Relaxed structures from a DFT study of gaseous Ru(allyl)(CO)2; name: (allyl)dicarbonylruthenium

They can include metastable forms and fragments. An ion may have rearranged or come apart. Learned potentials proposed many of the starting structures.

The neutral form of Ru(allyl)(CO)2 (5 C, 5 H, 2 O and 1 Ru atoms, doublet), relaxed in ωB97X-D3(BJ):
13
pbc="F F F"
Ru -0.064 0.548 -0.47
C -1.048 -0.625 1.126
C 0.354 -0.686 1.287
C 1.204 -1.117 0.245
H -1.657 -0.173 1.913
H -1.555 -1.391 0.524
H 0.802 -0.119 2.115
H 2.286 -1.035 0.37
H 0.87 -1.921 -0.424
C 1.06 1.111 -1.9
O 1.742 1.413 -2.769
C -1.541 1.674 -0.887
O -2.453 2.322 -1.131

The cation of Ru(allyl)(CO)2 (5 C, 5 H, 2 O and 1 Ru atoms, charge +1, singlet), relaxed in ωB97X-D3(BJ):
13
pbc="F F F"
Ru -0.164 0.202 -0.924
C -0.709 -0.339 1.003
C 0.638 -0.83 0.845
C 0.913 -1.625 -0.263
H -0.914 0.415 1.769
H -1.54 -1.043 0.839
H 1.461 -0.358 1.393
H 1.941 -1.857 -0.554
H 0.138 -2.307 -0.654
C 0.864 1.653 -0.465
O 1.512 2.531 -0.152
C -1.632 1.432 -1.341
O -2.509 2.125 -1.496

The anion of Ru(allyl)(CO)2 (5 C, 5 H, 2 O and 1 Ru atoms, charge -1, singlet), relaxed in ωB97X-D3(BJ):
13
pbc="F F F"
Ru -0.586 -0.071 -0.436
C 0.653 1.361 0.752
C 1.042 0.036 1.053
C 1.443 -0.875 0.049
H 0.248 1.998 1.543
H 1.121 1.886 -0.093
H 0.795 -0.363 2.045
H 1.633 -1.92 0.312
H 1.965 -0.504 -0.844
C -2.142 0.898 -0.568
O -3.133 1.519 -0.617
C -1.296 -1.513 -1.328
O -1.744 -2.451 -1.867
